Relaxed point defects in GeLi3GaSe5 (Cc)

Each is one defect in a periodic cell, named by the atoms that it adds and removes. Nearby atoms may have rearranged, and its site needn't be the most stable one. Unless it was free, the lattice is the bulk crystal's, which may come from another functional.

One interstitial Ge atom (Ga6Ge7Li18Se30, charge +2), loosely relaxed in r2SCAN+rVV10:
61
Lattice="-3.842 0 9.7284 6.9937 -10.1787 0.1177 6.9937 10.1787 0.1177" pbc="T T T"
Ge 6.949 -8.149 0.242
Ge 6.881 -1.23 0.23
Ge 6.989 5.474 0.228
Se 4.612 -1.303 0.856
Se 4.671 5.465 0.853
Li 3.783 -5.649 1.124
Li 3.751 1.134 1.089
Se 11.673 2.101 1.107
Li 10.157 -0.426 1.521
Se 1.31 1.002 1.66
Se 8.343 -2.263 1.774
Se 8.326 4.503 1.82
Li 0.538 -1.319 2.042
Li 7.573 -4.697 2.069
Li 7.541 2.205 2.139
Se 5.125 2.33 2.885
Se 5.208 -4.498 2.963
Se 5.152 9.059 3
Ga 4.391 -2.198 3.13
Ga 4.356 4.634 3.17
Ga 11.57 1.243 3.416
Se 2.176 -2 3.722
Se 9.242 1.241 3.657
Se 2.111 4.758 3.675
Li 1.454 2.378 3.798
Li 8.359 5.86 3.956
Li 8.456 -1.026 4.133
Se 5.924 -0.933 4.536
Se 5.845 5.784 4.698
Se 5.956 -7.739 4.85
Ge 5.047 1.257 5.005
Ge 5.066 -5.524 5.107
Ge 5.021 7.986 5.134
Se 2.773 -5.575 5.733
Se 2.787 1.168 5.753
Li 8.888 2.164 5.911
Se 9.7 -2.273 5.964
Li 1.883 -1.233 6.011
Li 1.908 5.478 5.983
Se 6.461 2.275 6.505
Se -0.607 -1.165 6.55
Se 6.442 -4.466 6.668
Li 5.795 -2.009 6.748
Li -1.426 1.137 6.902
Li 5.716 4.585 6.944
Se 3.317 4.404 7.831
Se 3.428 -2.419 7.898
Se 10.12 0.996 7.928
Ga 2.522 -4.768 8.022
Ga 2.523 2.102 7.984
Ga 9.498 -1.339 8.196
Se 0.296 1.81 8.514
Se 0.289 -4.855 8.571
Li -0.407 4.116 8.609
Li -0.574 -2.54 8.663
Li 6.425 1.188 8.716
Se 7.141 -1.266 8.787
Ge 5.79 -3.323 9.421
Se 4.014 -5.944 9.546
Se 3.95 0.951 9.624
Se 3.933 7.709 9.637

One interstitial Ge atom (Ga6Ge7Li18Se30, charge +3, atomic moments summing to 0.7 μB), relaxed in r2SCAN+rVV10:
61
Lattice="-3.842 0 9.7284 6.9937 -10.1787 0.1177 6.9937 10.1787 0.1177" pbc="T T T"
Ge 6.936 -8.161 0.123
Ge 6.895 -1.173 0.13
Ge 7.067 5.616 0.122
Se 4.644 -1.237 0.843
Se 4.661 5.703 0.919
Se 11.696 2.23 1.028
Li 3.767 1.154 1.095
Li 3.746 -5.488 1.187
Ge 8.981 -4.384 1.312
Li 10.823 -1.898 1.291
Se 1.299 1.187 1.651
Se 8.24 4.519 1.749
Se 8.235 -2.132 1.875
Li 0.658 -1.218 1.938
Li 7.556 2.155 2.052
Li 6.726 -6.489 2.444
Se 5.163 2.294 2.925
Se 5.28 -4.415 2.966
Se 5.285 9.165 2.988
Ga 4.459 -2.098 3.122
Ga 4.561 4.612 3.102
Ga 11.465 1.265 3.293
Se 2.12 4.79 3.399
Se 2.221 -1.962 3.653
Se 9.218 1.54 3.742
Li 1.529 2.288 3.917
Li 8.365 5.9 3.908
Li 8.443 -0.723 4.175
Se 5.938 -7.66 4.692
Se 5.933 -0.912 4.657
Se 5.842 5.815 4.742
Ge 5.021 -5.444 5.099
Ge 5.084 1.28 5.102
Ge 5.078 8.07 5.097
Se 2.721 -5.496 5.716
Se 9.758 -2.129 5.816
Se 2.799 1.247 5.788
Li 1.764 5.733 5.817
Li 1.871 -1.156 5.924
Li 8.847 2.286 6.042
Se -0.565 -1.115 6.54
Se 6.374 -4.416 6.646
Se 6.419 2.328 6.641
Li -1.257 1.244 6.802
Li 5.71 -2.057 6.89
Li 5.616 4.638 6.989
Se 3.271 -9.12 7.717
Se 3.149 4.507 7.747
Se 3.319 -2.284 7.797
Ga 2.415 -4.532 7.923
Ga 2.516 2.139 8.039
Ga 9.488 -1.271 8.084
Li -0.018 4.348 8.474
Se 0.24 -4.829 8.59
Li -0.479 -2.481 8.639
Se 0.274 1.954 8.565
Se 7.255 -1.417 8.668
Li 6.527 0.951 8.749
Se 4.013 -5.877 9.339
Se 4.014 7.821 9.512
Se 4.017 0.982 9.567

One interstitial Ge atom (Ga6Ge7Li18Se30, charge +1, atomic moments summing to 0.7 μB), relaxed in r2SCAN+rVV10:
61
Lattice="-3.842 0 9.7284 6.9937 -10.1787 0.1177 6.9937 10.1787 0.1177" pbc="T T T"
Ge 6.8 -1.13 0.213
Ge 6.996 5.491 0.247
Ge 6.96 -8.134 0.259
Se 4.389 -1.362 0.901
Se 4.686 5.5 0.863
Li 3.82 -5.634 1.096
Li 3.756 1.094 1.065
Se 11.681 2.103 1.108
Li 10.127 -0.436 1.501
Se 1.321 1.023 1.68
Se 8.371 -2.266 1.758
Se 8.377 4.565 1.83
Li 7.572 -4.666 2.073
Li 0.593 -1.316 2.084
Li 7.586 2.267 2.129
Se 5.144 2.316 2.857
Se 5.193 -4.483 2.959
Se 5.171 9.045 2.989
Ga 4.266 -2.202 3.135
Ga 4.354 4.614 3.141
Ga 11.57 1.219 3.402
Se 9.243 1.201 3.648
Se 2.11 4.714 3.67
Li 1.449 2.349 3.836
Se 2.088 -2.054 3.873
Li 8.328 5.81 4.023
Li 8.427 -1.072 4.094
Se 5.887 -0.96 4.501
Se 5.813 5.767 4.708
Se 5.956 -7.775 4.839
Ge 5.064 1.242 4.983
Ge 5.073 -5.551 5.079
Ge 5.023 7.986 5.129
Se 2.783 -5.678 5.702
Se 2.821 1.196 5.783
Li 8.925 2.081 5.922
Li 1.891 5.508 5.95
Se 9.699 -2.247 5.956
Li 1.899 -1.197 6.123
Se 6.498 2.284 6.45
Se -0.622 -1.188 6.579
Se 6.439 -4.515 6.65
Li 5.757 -2.076 6.708
Li -1.375 1.139 6.933
Li 5.709 4.573 6.942
Se 3.46 -2.481 7.825
Se 3.315 4.491 7.814
Ga 2.561 -4.765 7.954
Se 10.156 0.99 7.952
Ga 2.619 2.162 8.024
Ga 9.468 -1.336 8.206
Se 0.326 -4.9 8.526
Se 0.369 1.85 8.514
Li -0.43 4.147 8.644
Li -0.59 -2.601 8.684
Se 7.109 -1.241 8.74
Li 6.447 1.24 8.689
Ge 5.694 -3.267 9.442
Se 4.016 -5.936 9.548
Se 4.09 1.133 9.622
Se 3.915 7.734 9.651

Se in place of one Li atom (Ga6Ge6Li17Se31, charge +1), loosely relaxed in r2SCAN+rVV10:
60
Lattice="-3.842 0 9.7284 6.9937 -10.1787 0.1177 6.9937 10.1787 0.1177" pbc="T T T"
Ge 6.918 5.616 0.219
Ge 6.976 -1.27 0.294
Se 4.674 -1.171 0.919
Se 4.6 5.515 0.865
Se 11.561 2.165 0.969
Li 3.741 -5.558 1.072
Se 1.417 1.025 1.073
Li 10.769 -2.214 1.215
Li 4.043 1.294 1.2
Se 8.317 -2.402 1.805
Se 8.305 4.76 1.838
Li 0.536 -1.203 1.869
Li 7.418 -4.748 2.065
Li 7.854 2.352 2.077
Se 5.18 9.122 2.917
Se 5.048 -4.36 2.951
Se 5.516 2.3 3.039
Ga 4.532 4.488 3.063
Ga 4.4 -2.017 3.177
Ga 11.409 1.266 3.285
Se 1.959 1.676 3.41
Se 2.157 4.119 3.484
Se 2.142 -1.633 3.679
Li 1.28 -4.024 3.833
Se 9.168 1.334 3.817
Li 8.391 -0.986 3.893
Se 5.845 -7.616 4.604
Se 5.763 5.792 4.705
Se 5.944 -1.005 4.761
Ge 4.961 8.033 5.039
Ge 4.915 -5.478 5.059
Ge 5.256 1.245 5.193
Se 2.614 -5.367 5.691
Se 9.646 -2.319 5.764
Se 2.973 1.245 5.908
Li 1.784 5.294 5.857
Li 8.873 2.383 5.978
Li 1.785 -1.072 6.053
Se -0.711 -1.106 6.491
Se 6.359 -4.541 6.601
Li -1.301 1.311 6.717
Se 6.524 2.307 6.774
Li 5.615 -2.224 6.964
Li 5.663 4.616 6.976
Se 3.228 -2.249 7.845
Se 10.189 1.067 7.752
Se 3.271 4.473 7.866
Ga 2.384 -4.538 7.977
Ga 9.377 -1.264 7.979
Ga 2.572 2.171 8.156
Se 0.312 1.908 8.532
Se 0.16 -4.667 8.562
Li 6.43 -5.932 8.733
Li -0.597 -2.343 8.704
Se 7.179 -1.44 8.65
Li 6.45 0.877 8.82
Se 3.863 -5.801 9.458
Se 3.859 7.819 9.474
Ge 2.925 -7.971 9.713
Se 4.016 0.948 9.69

Se in place of one Li atom (Ga6Ge6Li17Se31, charge +3), relaxed in r2SCAN+rVV10:
60
Lattice="-3.842 0 9.7284 6.9937 -10.1787 0.1177 6.9937 10.1787 0.1177" pbc="T T T"
Ge 6.977 -1.273 0.249
Ge 6.917 5.569 0.269
Se 4.662 -1.324 0.83
Se 11.592 2.217 0.888
Se 4.571 5.54 0.879
Li 3.668 -5.542 1.104
Li 3.872 1.053 1.07
Li 10.741 -2.213 1.163
Se 1.274 1.211 1.508
Se 8.342 -2.249 1.839
Li 0.641 -1.282 1.912
Se 8.231 4.575 1.864
Li 7.454 -4.539 1.961
Li 7.64 2.188 2.13
Se 5.244 8.998 2.848
Se 5.13 -4.418 2.903
Se 5.169 2.196 2.933
Ga 11.412 1.067 3.001
Ga 4.537 4.498 3.048
Ga 4.401 -2.077 3.126
Se 2.033 4.552 3.609
Se 2.166 -1.848 3.687
Se 9.308 1.469 3.832
Se 1.299 2.287 3.787
Li 8.388 -0.835 3.932
Li 8.32 5.98 3.963
Se 5.779 -7.763 4.585
Se 5.915 -0.994 4.693
Se 5.736 5.741 4.723
Ge 5.007 -5.366 5.05
Ge 4.985 8.008 5.026
Ge 5.146 1.215 5.122
Se 2.744 -5.503 5.719
Se 9.682 -2.175 5.764
Se 2.865 1.216 5.929
Li 1.823 -1.198 5.999
Li 1.881 5.575 6.017
Li 8.95 2.225 6.133
Se -0.641 -1.204 6.476
Se 6.428 -4.529 6.619
Se 6.478 2.316 6.619
Li -1.22 1.16 6.79
Li 5.662 -2.179 6.914
Li 5.606 4.598 6.991
Se 3.376 -9.17 7.807
Se 3.288 -2.275 7.818
Se 3.236 4.462 7.892
Ga 2.481 -4.561 7.963
Ga 9.456 -1.307 8.068
Ga 2.502 2.176 8.195
Se 0.266 -4.877 8.515
Li -0.538 -2.558 8.621
Se 7.229 -1.434 8.624
Se 0.235 1.946 8.557
Li 6.445 0.897 8.707
Li 6.485 -5.9 8.755
Se 3.972 -5.756 9.487
Se 3.946 7.746 9.509
Se 3.993 0.945 9.646
Ge 2.999 -7.886 9.759

Se in place of one Li atom (Ga6Ge6Li17Se31, charge -1), loosely relaxed in r2SCAN+rVV10:
60
Lattice="-3.842 0 9.7284 6.9937 -10.1787 0.1177 6.9937 10.1787 0.1177" pbc="T T T"
Ge 6.928 -1.29 0.249
Ge 7.03 5.545 0.196
Se 4.757 5.459 0.901
Se 4.657 -1.084 0.97
Se 11.557 2.113 0.965
Li 3.857 -5.599 1.061
Se 1.202 0.823 1.176
Li 10.712 -2.374 1.269
Li 3.679 1.622 1.291
Se 8.227 -2.469 1.75
Se 8.406 4.614 1.799
Li 0.486 -1.371 2.036
Li 7.735 2.241 2.019
Li 7.634 -5.004 2.051
Se 1.837 3.01 2.535
Se 5.219 -4.447 2.957
Se 5.123 9.037 2.963
Se 5.42 2.37 3.07
Ga 4.44 -2.113 3.16
Ga 4.695 4.684 3.22
Ga 11.38 1.207 3.271
Se 2.196 -1.849 3.708
Se 9.109 1.217 3.731
Li 1.498 -4.173 3.766
Se 2.482 5.171 3.76
Li 8.377 -1.128 3.913
Se 5.839 -7.784 4.667
Se 5.877 -0.977 4.78
Se 6.082 5.887 4.801
Ge 4.98 -5.603 5.044
Ge 5.05 8.033 5.135
Ge 5.057 1.267 5.168
Se 2.649 -5.512 5.625
Se 2.75 1.443 5.691
Se 9.733 -2.299 5.896
Li 8.731 2.28 5.875
Li 1.84 -0.961 5.967
Li 1.784 5.423 6.086
Se -0.651 -1.008 6.541
Se 6.309 -4.612 6.663
Li -1.438 1.322 6.846
Se 6.414 2.22 6.77
Li 5.605 -2.251 6.979
Li 5.697 4.574 6.966
Se 10.046 1.037 7.665
Se 3.177 -2.286 7.789
Se 3.319 4.423 7.84
Ga 2.372 -4.616 7.892
Ga 2.527 2.081 8.012
Ga 9.418 -1.285 8.078
Se 0.154 -4.639 8.554
Se 0.278 1.9 8.569
Se 7.199 -1.537 8.708
Li -0.536 -2.274 8.751
Li 6.448 0.794 8.836
Li 6.405 -5.961 8.884
Se 3.818 -5.885 9.37
Se 3.984 0.908 9.579
Se 3.92 7.796 9.562
Ge 2.953 -8.107 9.693

Se in place of one Li atom (Ga6Ge6Li17Se31, charge -3), loosely relaxed in r2SCAN+rVV10:
60
Lattice="-3.842 0 9.7284 6.9937 -10.1787 0.1177 6.9937 10.1787 0.1177" pbc="T T T"
Ge 7.097 -8.079 0.169
Ge 7.008 -1.238 0.206
Ge 7.002 5.635 0.188
Se 4.703 -1.233 0.858
Se 11.78 2.031 0.912
Se 4.717 5.791 0.885
Li 3.861 -5.756 0.984
Li 10.864 -1.995 1.162
Li 3.924 1.252 1.277
Se 8.41 -2.26 1.742
Se 1.405 1.137 1.712
Se 8.442 4.719 1.748
Li 0.732 -1.228 2.024
Li 7.932 2.299 1.996
Li 7.665 -4.599 2.14
Se 5.595 2.51 2.689
Se 5.221 -4.625 2.864
Ga 4.542 4.574 3.009
Se 5.314 9.081 2.98
Ga 4.518 -2.303 3.096
Ga 11.491 1.234 3.221
Se 2.295 4.709 3.636
Se 2.26 -2.156 3.708
Se 9.31 1.458 3.818
Li 8.392 -0.833 3.885
Li 1.378 2.441 3.904
Li 8.396 5.73 4.068
Ge 4.275 0.889 4.228
Se 5.946 -1.072 4.515
Se 5.923 -7.757 4.692
Se 5.873 5.754 4.72
Ge 5.071 -5.554 5.079
Ge 5.074 7.967 5.091
Se 2.808 -5.697 5.788
Se 9.761 -2.164 5.836
Li 2.026 5.516 5.943
Li 1.9 -1.246 5.97
Se 2.043 1.214 5.997
Se 5.003 1.908 6.333
Se 7.343 2.228 6.41
Se -0.558 -1.228 6.534
Se 6.509 -4.488 6.553
Li 5.748 -2.117 6.784
Li -0.983 1.222 6.879
Li 6.016 4.265 6.888
Se 3.451 -9.041 7.741
Se 3.362 -2.341 7.805
Se 3.384 4.429 7.885
Ga 2.503 -4.649 7.963
Ga 9.541 -1.102 8.048
Ga 2.238 2.203 8.12
Se 0.257 -4.685 8.549
Li 6.497 1.036 8.465
Se 7.278 -1.324 8.556
Li -0.563 -2.41 8.736
Li 6.405 -5.537 8.868
Se 0.04 2.314 8.853
Se 3.899 0.982 9.545
Se 3.958 7.88 9.544
Se 3.935 -5.774 9.606

Se in place of one Li atom (Ga6Ge6Li17Se31, charge +2, atomic moments summing to 0.7 μB), relaxed in r2SCAN+rVV10:
60
Lattice="-3.842 0 9.7284 6.9937 -10.1787 0.1177 6.9937 10.1787 0.1177" pbc="T T T"
Ge 6.931 5.605 0.242
Ge 6.984 -1.295 0.26
Se 4.679 -1.311 0.869
Se 4.6 5.566 0.865
Se 11.58 2.184 0.951
Li 3.697 -5.57 1.082
Li 3.936 1.083 1.087
Li 10.77 -2.172 1.199
Se 1.338 1.156 1.324
Se 8.34 -2.349 1.81
Se 8.253 4.627 1.844
Li 0.589 -1.22 1.919
Li 7.433 -4.651 1.997
Li 7.655 2.242 2.108
Se 5.095 -4.437 2.928
Se 5.21 9.093 2.908
Se 5.255 2.222 2.965
Ga 4.569 4.528 3.039
Ga 4.408 -2.094 3.159
Ga 11.392 1.201 3.191
Se 1.716 2.085 3.619
Se 2.132 4.428 3.554
Se 2.166 -1.77 3.681
Se 9.178 1.371 3.797
Li 8.391 -0.947 3.908
Li 8.338 6.044 3.939
Se 5.764 -7.753 4.696
Se 5.924 -1.004 4.721
Se 5.793 5.79 4.692
Ge 4.99 8.033 5.044
Ge 4.975 -5.482 5.055
Ge 5.167 1.217 5.154
Se 2.679 -5.462 5.692
Se 9.68 -2.257 5.779
Li 1.811 -1.154 6.013
Se 2.884 1.234 5.955
Li 8.881 2.293 6.026
Li 1.833 5.453 5.959
Se -0.656 -1.16 6.506
Se 6.392 -4.552 6.605
Se 6.467 2.302 6.687
Li -1.277 1.208 6.832
Li 5.653 -2.226 6.932
Li 5.634 4.613 6.945
Se 3.264 -2.279 7.818
Se 10.244 1.046 7.82
Ga 2.424 -4.562 7.947
Se 3.268 4.474 7.879
Ga 9.421 -1.283 8.036
Ga 2.539 2.187 8.212
Se 0.205 -4.802 8.525
Se 7.203 -1.436 8.632
Se 0.271 1.965 8.573
Li -0.573 -2.485 8.659
Li 6.454 -5.887 8.755
Li 6.448 0.893 8.776
Se 3.909 -5.776 9.457
Se 3.914 7.799 9.51
Ge 2.958 -7.926 9.728
Se 4.002 0.931 9.678

Se in place of one Li atom (Ga6Ge6Li17Se31, charge -2, atomic moments summing to 0.7 μB), loosely relaxed in r2SCAN+rVV10:
60
Lattice="-3.842 0 9.7284 6.9937 -10.1787 0.1177 6.9937 10.1787 0.1177" pbc="T T T"
Ge 7.103 -8.064 0.175
Ge 6.997 -1.237 0.201
Ge 6.978 5.608 0.199
Se 4.692 -1.241 0.846
Se 11.79 2.071 0.937
Se 4.677 5.728 0.852
Li 3.78 -5.76 1.041
Li 3.843 1.2 1.083
Li 10.832 -2.038 1.164
Se 1.409 1.13 1.702
Se 8.381 -2.237 1.76
Se 8.328 4.604 1.786
Li 0.678 -1.219 2.002
Li 7.639 -4.581 2.113
Li 7.77 2.194 2.061
Se 5.347 2.42 2.689
Se 5.2 -4.609 2.862
Ga 4.463 4.609 3.02
Se 5.273 9.091 2.969
Ga 4.5 -2.294 3.068
Ga 11.482 1.255 3.228
Se 2.255 -2.08 3.669
Se 2.239 4.779 3.663
Se 9.296 1.502 3.83
Li 1.343 2.501 3.825
Li 8.427 -0.808 3.902
Li 8.418 5.782 4.031
Se 5.942 -1.1 4.545
Ge 4.444 0.925 4.498
Se 5.927 -7.745 4.694
Se 5.875 5.764 4.67
Ge 5.082 -5.527 5.088
Ge 5.068 7.978 5.078
Se 2.815 -5.659 5.786
Se 9.763 -2.146 5.841
Se 2.198 1.183 5.826
Li 1.884 -1.298 5.962
Li 2.018 5.565 5.97
Se -0.556 -1.239 6.532
Se 5.215 1.976 6.491
Se 7.516 2.269 6.497
Se 6.516 -4.464 6.559
Li 5.736 -2.117 6.843
Li -1.105 1.173 6.809
Li 6.083 4.365 6.858
Se 3.46 -9.067 7.771
Se 3.351 -2.342 7.809
Se 3.402 4.454 7.865
Ga 2.51 -4.658 7.987
Ga 2.362 2.195 8.019
Ga 9.553 -1.13 8.075
Se 0.27 -4.701 8.6
Se 7.289 -1.318 8.579
Li 6.618 1.056 8.581
Se 0.129 2.229 8.644
Li -0.564 -2.433 8.73
Li 6.433 -5.62 8.806
Se 3.902 0.985 9.549
Se 3.977 -5.781 9.598
Se 3.962 7.84 9.566

Se in place of one Ga atom (Ga5Ge6Li18Se31, charge +3), loosely relaxed in r2SCAN+rVV10:
60
Lattice="-3.842 0 9.7284 6.9937 -10.1787 0.1177 6.9937 10.1787 0.1177" pbc="T T T"
Ge 6.97 -1.307 0.214
Ge 6.877 5.67 0.367
Se 4.678 -1.248 0.833
Se 4.575 5.551 0.892
Li 3.749 -5.655 0.97
Se 11.642 2.13 0.985
Li 3.877 1.186 1.071
Li 10.791 -2.186 1.224
Se 1.394 1.022 1.373
Se 8.332 -2.261 1.791
Se 8.349 4.745 1.861
Li 0.467 -1.152 2.009
Li 7.549 -4.648 2.132
Li 7.641 2.4 2.162
Se 5.234 2.37 2.835
Se 5.073 -4.477 2.898
Ga 4.729 -2.117 3.089
Se 12.098 -1.022 3.122
Ga 4.363 4.648 3.155
Ga 11.379 1.322 3.284
Li 1.334 2.332 3.51
Se 2.131 4.64 3.743
Se 2.426 -1.543 3.782
Se 9.138 1.504 3.826
Li 8.677 -0.882 3.881
Li 8.333 5.844 4.094
Se 6.148 -0.998 4.619
Se 5.916 -7.715 4.657
Se 5.838 5.881 4.66
Ge 5.042 1.082 4.811
Se 2.65 0.473 5.03
Ge 5.051 -5.52 5.067
Ge 4.971 8.07 5.125
Se 2.762 -5.477 5.762
Se 9.689 -2.213 5.901
Li 1.82 5.559 5.958
Li 8.554 2.373 6.074
Li 1.638 -1.801 6.196
Se 6.39 -4.482 6.612
Se -0.664 -1.104 6.583
Se 5.948 2.2 6.61
Li -1.437 1.244 6.726
Li 5.725 4.659 6.837
Li 5.73 -2.122 6.871
Se 3.388 -2.354 7.85
Se 10.104 1.15 7.786
Se 2.705 2.17 7.92
Se 3.319 4.579 7.935
Ga 2.563 -4.666 8.052
Ga 9.408 -1.18 8.101
Se 0.285 -4.811 8.454
Se 0.49 2.009 8.487
Li -0.632 -2.533 8.708
Se 7.187 -1.431 8.67
Li 6.532 0.914 8.746
Li 6.448 -5.779 8.759
Se 3.983 -5.848 9.601
Se 3.883 7.832 9.582
Se 3.987 0.999 9.715
Ge 3.072 -8.05 9.841

Se in place of one Ga atom (Ga5Ge6Li18Se31, charge +1), relaxed in r2SCAN+rVV10:
60
Lattice="-3.842 0 9.7284 6.9937 -10.1787 0.1177 6.9937 10.1787 0.1177" pbc="T T T"
Ge 6.979 -8.044 0.166
Ge 6.91 5.682 0.2
Ge 6.989 -1.413 0.306
Se 4.668 -1.313 0.847
Se 4.619 5.573 0.888
Li 3.749 -5.669 1.029
Li 3.971 1.146 1.035
Se 11.682 2.114 0.978
Li 10.761 -2.191 1.21
Se 1.461 1.129 1.502
Se 8.28 4.592 1.696
Se 8.332 -2.406 1.884
Li 0.591 -1.115 2.001
Li 7.563 -4.747 2.116
Li 7.578 2.247 2.076
Se 5.109 -4.498 2.902
Se 5.189 2.33 2.947
Se 5.188 9.136 2.945
Ga 4.446 -2.162 3.119
Ga 4.4 4.657 3.145
Ga 11.386 1.262 3.256
Se 2.221 -1.803 3.718
Li 1.371 2.375 3.727
Se 2.164 4.697 3.732
Se 9.139 1.465 3.781
Li 8.445 -0.874 3.874
Li 8.401 5.963 3.856
Se 5.941 -0.998 4.642
Se 5.868 -7.748 4.671
Se 5.893 5.851 4.66
Ge 4.973 -5.552 5.04
Ge 4.98 1.153 5.008
Ge 5.051 8.059 5.07
Se 2.634 0.885 5.588
Se 2.679 -5.518 5.696
Se 9.756 -2.041 5.829
Li 8.687 -4.329 5.925
Li 1.814 -1.526 6.113
Li 8.637 2.283 6.073
Se 6.314 -4.528 6.597
Se -0.599 -1.144 6.556
Se 6.093 2.255 6.705
Li -1.329 1.209 6.768
Li 5.69 -2.161 6.895
Li 5.583 4.704 6.892
Se 3.216 -9.038 7.729
Se 3.138 4.907 7.683
Se 2.777 2.214 7.826
Se 3.348 -2.408 7.882
Ga 2.502 -4.696 7.989
Ga 9.501 -1.187 8.11
Se 0.528 2.022 8.42
Se 0.247 -4.874 8.486
Se 7.261 -1.462 8.625
Li -0.575 -2.554 8.684
Li 6.533 -5.787 8.766
Li 6.47 0.851 8.82
Se 3.983 -5.841 9.536
Se 3.951 7.886 9.613
Se 4.011 0.775 9.731

Se in place of one Ga atom (Ga5Ge6Li18Se31, charge +2, atomic moments summing to 0.6 μB), loosely relaxed in r2SCAN+rVV10:
60
Lattice="-3.842 0 9.7284 6.9937 -10.1787 0.1177 6.9937 10.1787 0.1177" pbc="T T T"
Ge 6.945 -8.049 0.143
Ge 6.891 5.669 0.23
Ge 7.024 -1.375 0.306
Se 4.695 -1.268 0.856
Se 4.607 5.564 0.887
Li 3.744 -5.656 0.978
Li 3.925 1.185 1.049
Se 11.661 2.129 0.973
Li 10.779 -2.195 1.218
Se 1.423 1.1 1.462
Se 8.298 4.629 1.721
Se 8.346 -2.41 1.875
Li 0.545 -1.104 2.017
Li 7.629 2.26 2.061
Li 7.527 -4.749 2.167
Se 5.037 -4.466 2.909
Se 5.238 2.334 2.877
Se 5.162 9.153 2.963
Ga 4.668 -2.094 3.122
Ga 4.403 4.637 3.135
Ga 11.384 1.3 3.261
Li 1.379 2.312 3.667
Se 2.173 4.629 3.742
Se 2.405 -1.497 3.838
Se 9.149 1.51 3.804
Li 8.601 -0.865 3.851
Li 8.365 5.832 3.933
Se 5.889 -7.708 4.644
Se 5.881 5.873 4.647
Se 6.11 -0.992 4.659
Ge 5.036 1.112 4.904
Ge 4.986 -5.528 5.062
Ge 5.015 8.068 5.084
Se 2.65 0.502 5.251
Se 2.694 -5.495 5.739
Li 1.708 5.758 5.808
Se 9.731 -2.11 5.863
Li 8.603 2.309 6.082
Li 1.682 -1.853 6.241
Se 6.336 -4.505 6.604
Se -0.636 -1.102 6.551
Se 6.039 2.242 6.645
Li -1.367 1.257 6.729
Li 5.712 -2.141 6.903
Li 5.612 4.686 6.856
Se 3.158 4.815 7.713
Se 10.186 1.15 7.82
Se 3.387 -2.419 7.915
Se 2.631 2.315 7.897
Ga 2.512 -4.692 8.044
Ga 9.48 -1.173 8.115
Se 0.237 -4.81 8.457
Se 0.41 2.057 8.457
Se 7.249 -1.436 8.65
Li -0.608 -2.504 8.704
Li 6.449 -5.756 8.781
Li 6.475 0.881 8.781
Se 3.96 -5.843 9.59
Se 3.926 7.867 9.623
Se 4.012 0.822 9.703

Se in place of one Ge atom (Ga6Ge5Li18Se31, charge +2), loosely relaxed in r2SCAN+rVV10:
60
Lattice="-3.842 0 9.7284 6.9937 -10.1787 0.1177 6.9937 10.1787 0.1177" pbc="T T T"
Ge 6.9 5.517 0.136
Se 6.978 -8.044 0.184
Ge 7.023 -1.253 0.171
Se 4.719 -1.245 0.771
Se 4.623 5.548 0.855
Se 11.656 2.166 0.984
Li 3.749 -5.545 1.061
Li 10.727 -2.243 1.176
Li 3.9 1.098 1.225
Se 8.304 -2.331 1.744
Se 8.3 4.599 1.717
Li 7.541 -4.657 2.016
Li 7.314 8.59 1.958
Li 7.595 2.251 2.06
Se 1.727 0.336 2.319
Se 5.139 -4.407 2.9
Ga 4.61 -2.035 3.028
Se 12.079 -1.099 3.05
Se 5.245 2.362 2.979
Ga 4.37 4.635 3.112
Ga 11.497 1.242 3.308
Se 2.256 -1.646 3.539
Se 2.101 4.653 3.585
Se 9.24 1.493 3.704
Li 8.458 -0.858 3.799
Li 8.222 5.918 3.824
Li 1.518 2.285 3.968
Se 5.925 -7.689 4.68
Se 5.97 -0.918 4.667
Se 5.804 5.835 4.697
Ge 5.038 -5.471 5.038
Ge 5.093 1.289 5.102
Ge 4.975 8.043 5.081
Se 2.703 -5.381 5.592
Se 9.657 -2.106 5.801
Li 1.802 5.595 5.84
Se 2.823 1.196 5.853
Li 1.804 -1.112 6.006
Li 8.846 2.386 5.958
Se -0.668 -1.083 6.499
Se 6.36 -4.504 6.645
Se 6.448 2.313 6.646
Li -1.283 1.303 6.809
Li 5.681 -2.145 6.876
Li 5.596 4.611 6.934
Se 3.288 -2.299 7.749
Se 3.176 4.44 7.754
Ga 2.42 -4.57 7.875
Se 10.212 1.075 7.878
Ga 9.391 -1.314 8.086
Ga 2.48 2.118 8.076
Se 0.223 -4.805 8.504
Li -0.544 -2.467 8.622
Se 0.226 1.899 8.622
Li -0.372 4.267 8.613
Se 7.171 -1.373 8.659
Li 6.407 0.951 8.736
Se 3.937 -5.828 9.4
Se 3.931 7.711 9.433
Se 3.982 0.983 9.611
